Relaxed structures: I4/mmm KrF2(101) on P42/mnm TiO2(110)

5 cells of KrF2(101) on 4 of TiO2(110), with [1-3-1] along [1-11]; the film is strained by +2.4% and −2.1% in the plane and +0.6% along its normal. The learned potential PET-MAD placed the film on the substrate, for up to three pairs of terminations. DFT then relaxed up to 6 Å on each side of the interface, with the rest of the substrate held and the rest of the film rigid, and the same atoms of each slab alone.

The interface (60 F, 30 Kr, 96 O and 48 Ti atoms), relaxed in r2SCAN+rVV10:
234
Lattice="2.9574 6.4877 0 -8.8722 6.4877 0 0 0 56" pbc="T T F"
O -8.862 6.484 7.51
O -5.905 6.484 7.51
O -2.947 6.484 7.51
O 0.01 6.484 7.51
O -1.474 2.026 8.638
O -4.43 4.46 8.644
O -1.473 4.46 8.644
O 1.485 4.46 8.644
Ti -7.375 6.491 8.572
Ti -4.418 6.491 8.572
Ti -1.461 6.491 8.572
Ti 1.497 6.491 8.572
O -7.389 8.514 8.638
O -4.431 8.514 8.638
O -1.474 8.514 8.638
O -4.43 10.948 8.644
Ti -2.954 3.245 8.965
Ti 0.003 3.245 8.965
Ti -5.911 9.732 8.965
Ti -2.954 9.732 8.965
O 0 0.003 10.048
O -5.915 6.491 10.048
O -2.957 6.491 10.048
O 0 6.491 10.048
O -2.957 3.242 10.762
O 0 3.242 10.762
O -5.915 9.73 10.762
O -2.957 9.73 10.762
Ti -8.861 6.487 11.9
Ti -5.903 6.487 11.9
Ti -2.946 6.487 11.9
Ti 0.012 6.487 11.9
O -1.479 1.298 12.009
O -4.437 5.187 12.009
O -1.48 5.187 12.009
O 1.478 5.187 12.009
O -7.394 7.786 12.009
O -4.436 7.786 12.009
O -1.479 7.786 12.009
O -4.437 11.675 12.009
Ti -1.479 3.243 12.121
Ti 1.478 3.243 12.121
Ti -4.437 9.731 12.121
Ti -1.479 9.731 12.121
O -2.957 3.244 13.297
O 0 3.244 13.297
O -5.915 9.732 13.297
O -2.957 9.732 13.297
O 0 0 14.001
O -5.915 6.488 14.001
O -2.957 6.488 14.001
O 0 6.488 14.001
O -1.479 1.974 15.271
Ti -2.957 3.244 15.271
Ti 0 3.244 15.271
O -4.436 4.514 15.271
O -1.479 4.514 15.271
O 1.479 4.514 15.271
Ti -7.394 6.488 15.271
Ti -4.436 6.488 15.271
Ti -1.479 6.488 15.271
Ti 1.479 6.488 15.271
O -7.394 8.462 15.271
O -4.436 8.462 15.271
O -1.479 8.462 15.271
Ti -5.915 9.732 15.271
Ti -2.957 9.732 15.271
O -4.436 11.001 15.271
O 0 0 16.541
O -5.915 6.488 16.541
O -2.957 6.488 16.541
O 0 6.488 16.541
O -2.957 3.244 17.244
O 0 3.244 17.244
O -5.915 9.732 17.244
O -2.957 9.732 17.244
Ti 0 0 18.514
O -1.479 1.27 18.514
Ti -4.436 3.244 18.514
Ti -1.479 3.244 18.514
Ti 1.479 3.244 18.514
O -4.436 5.218 18.514
O -1.479 5.218 18.514
O 1.479 5.218 18.514
Ti -5.915 6.488 18.514
Ti -2.957 6.488 18.514
Ti 0 6.488 18.514
O -7.394 7.758 18.514
O -4.436 7.758 18.514
O -1.479 7.758 18.514
Ti -4.436 9.732 18.514
O -4.436 11.706 18.514
O -2.957 3.244 19.784
O 0 3.244 19.784
O -5.915 9.732 19.784
O -2.957 9.732 19.784
O 0 0 20.488
O -5.915 6.488 20.488
O -2.957 6.488 20.488
O 0 6.488 20.488
Ti -1.514 6.478 21.662
Ti 1.521 6.491 21.666
O -1.478 1.956 21.756
O -4.431 4.533 21.765
O -1.479 4.534 21.753
O 1.477 4.533 21.753
Ti -7.346 6.491 21.799
Ti -4.482 6.479 21.795
O -7.396 8.446 21.768
O -4.431 8.446 21.769
O -1.477 8.445 21.757
O -4.438 11.019 21.763
Ti -2.954 3.236 21.881
Ti 0.008 3.248 21.879
Ti -5.907 9.736 21.877
Ti -2.953 9.725 21.878
O -5.914 6.485 23.039
O -2.937 6.492 23.042
O 0 6.49 22.985
O 2.941 6.486 23.037
O -2.951 3.251 23.719
O -0.007 3.253 23.717
O -5.917 9.749 23.716
O -2.952 9.737 23.721
Ti 0.012 6.492 24.763
Ti -8.857 6.51 24.923
Ti -2.951 6.495 24.922
O -7.409 7.747 25.031
O -1.507 1.253 25.069
O -4.416 5.253 25.051
O -1.446 5.261 25.09
O 1.448 5.253 25.072
O -4.412 7.744 25.052
O -1.441 7.737 25.091
O -4.462 11.741 25.084
Ti -4.431 3.248 25.199
Ti -1.478 3.244 25.203
Ti 1.477 3.261 25.189
Ti -5.904 6.494 25.204
Ti -4.431 9.731 25.182
O -2.954 3.28 26.268
O 0.003 3.255 26.273
O -5.915 9.723 26.261
O -2.959 9.757 26.267
F -5.913 6.513 26.986
F -2.922 6.535 27.042
F 2.792 6.59 26.998
Kr -1.263 6.157 28.123
Kr -5.324 11.87 28.416
F -1.623 1.889 28.843
Kr -4.221 4.126 29.149
F 0.264 5.756 29.065
Kr 0.023 2.648 29.383
F -2.937 8.289 29.397
Kr -4.737 7.743 29.54
F -4.587 10.829 29.724
F -6.522 7.143 29.767
F -7.173 9.888 29.914
F -2.156 4.547 30.327
F -0.752 8.47 31.717
F -0.215 4.535 31.819
F -4.373 5.841 31.848
F -8.488 7.125 31.8
F -4.959 9.616 31.903
Kr -2.161 2.264 32.774
Kr 1.371 4.829 32.82
Kr -2.771 6.117 32.838
Kr -6.912 7.424 32.831
Kr -3.367 9.973 32.872
F -0.597 2.533 33.844
F -4.737 3.83 33.844
F -1.188 6.426 33.844
F -5.328 7.723 33.844
F -5.92 11.616 33.844
F -2.328 4.041 35.243
F -6.468 5.338 35.243
F 1.221 6.636 35.243
F -2.919 7.934 35.243
F -7.059 9.231 35.243
Kr -0.163 0.516 36.262
Kr -0.755 4.409 36.262
Kr -4.895 5.707 36.262
Kr -1.346 8.302 36.262
Kr -5.487 9.599 36.262
F -2.728 2.173 37.276
F 0.821 4.768 37.276
F -3.32 6.066 37.276
F -7.46 7.363 37.276
F -3.911 9.958 37.276
F -0.319 2.384 38.675
F -4.459 3.681 38.675
F -0.91 6.276 38.675
F -5.051 7.574 38.675
F -5.642 11.466 38.675
Kr 1.254 2.752 39.694
Kr -2.886 4.049 39.694
Kr -7.027 5.347 39.694
Kr 0.663 6.644 39.694
Kr -3.478 7.942 39.694
F -1.311 4.409 40.708
F -5.451 5.706 40.708
F 2.238 7.004 40.708
F -1.902 8.301 40.708
F -6.043 9.599 40.708
F -2.45 2.024 42.107
F 1.098 4.619 42.107
F -3.042 5.917 42.107
F -7.182 7.214 42.107
F -3.634 9.809 42.107
Kr -0.984 2.349 43.245
Kr -1.576 6.242 43.245
Kr -5.716 7.54 43.245
Kr -2.167 10.135 43.245
Kr -6.308 11.432 43.245
F 0.493 2.668 44.376
F -3.647 3.966 44.376
F -0.098 6.561 44.376
F -4.239 7.858 44.376
F -4.83 11.751 44.376
F -1.61 4.162 46.047
F -5.751 5.46 46.047
F 1.939 6.757 46.047
F -2.202 8.055 46.047
F -6.342 9.352 46.047
Kr -0.085 4.433 47.109
Kr -4.225 5.73 47.109
Kr -8.365 7.028 47.109
Kr -0.676 8.325 47.109
Kr -4.816 9.623 47.109
F -2.12 2.101 48.218
F 1.429 4.696 48.218
F -2.712 5.994 48.218
F -6.852 7.291 48.218
F -3.303 9.886 48.218

The strained slab of I4/mmm KrF2(101) alone (60 F and 30 Kr atoms), relaxed in r2SCAN+rVV10:
90
Lattice="2.9574 6.4877 0 -8.8722 6.4877 0 0 0 33.6" pbc="T T F"
F -2.124 6.305 7.05
F -1.524 2.393 7.124
F 2.015 4.987 7.078
F -6.253 7.607 7.096
F -2.69 10.172 7.106
Kr -4.073 3.964 8.127
Kr -0.569 6.591 8.093
Kr -4.692 7.885 8.135
Kr -5.293 11.745 8.116
Kr 0.037 2.672 8.167
F -6.663 5.518 9.14
F 1.019 6.865 9.11
F -2.492 4.243 9.152
F -3.103 8.163 9.151
F -7.258 9.432 9.201
F 0.326 0.73 10.581
F -0.257 4.613 10.57
F -4.411 5.908 10.595
F -0.861 8.514 10.583
F -4.996 9.803 10.578
Kr -2.24 2.308 11.612
Kr 1.32 4.884 11.599
Kr -2.83 6.192 11.615
Kr -6.969 7.5 11.603
Kr -3.414 10.075 11.602
F -0.658 2.587 12.626
F -4.799 3.885 12.626
F -1.25 6.48 12.626
F -5.39 7.777 12.626
F -5.982 11.67 12.626
F -2.389 4.095 14.025
F -6.53 5.393 14.025
F 1.159 6.69 14.025
F -2.981 7.988 14.025
F -7.121 9.285 14.025
Kr -0.225 0.571 15.044
Kr -0.816 4.463 15.044
Kr -4.957 5.761 15.044
Kr -1.408 8.356 15.044
Kr -5.548 9.653 15.044
F -2.79 2.228 16.058
F 0.759 4.823 16.058
F -3.381 6.12 16.058
F -7.522 7.418 16.058
F -3.973 10.013 16.058
F -0.381 2.438 17.457
F -4.521 3.736 17.457
F -0.972 6.331 17.457
F -5.113 7.628 17.457
F -5.704 11.521 17.457
Kr 1.192 2.806 18.476
Kr -2.948 4.104 18.476
Kr -7.088 5.401 18.476
Kr 0.601 6.699 18.476
Kr -3.54 7.996 18.476
F -1.373 4.463 19.491
F -5.513 5.76 19.491
F 2.176 7.058 19.491
F -1.964 8.355 19.491
F -6.105 9.653 19.491
F -2.512 2.078 20.889
F 1.037 4.673 20.889
F -3.104 5.971 20.889
F -7.244 7.268 20.889
F -3.695 9.864 20.889
Kr -1.046 2.404 22.027
Kr -1.638 6.296 22.027
Kr -5.778 7.594 22.027
Kr -2.229 10.189 22.027
Kr -6.37 11.486 22.027
F 0.431 2.722 23.158
F -3.709 4.02 23.158
F -0.16 6.615 23.158
F -4.3 7.912 23.158
F -4.892 11.805 23.158
F -1.672 4.216 24.83
F -5.813 5.514 24.83
F 1.877 6.811 24.83
F -2.264 8.109 24.83
F -6.404 9.407 24.83
Kr -0.146 4.487 25.891
Kr -4.287 5.785 25.891
Kr -8.427 7.082 25.891
Kr -0.738 8.38 25.891
Kr -4.878 9.677 25.891
F -2.182 2.155 27
F 1.367 4.75 27
F -2.773 6.048 27
F -6.914 7.346 27
F -3.365 9.941 27
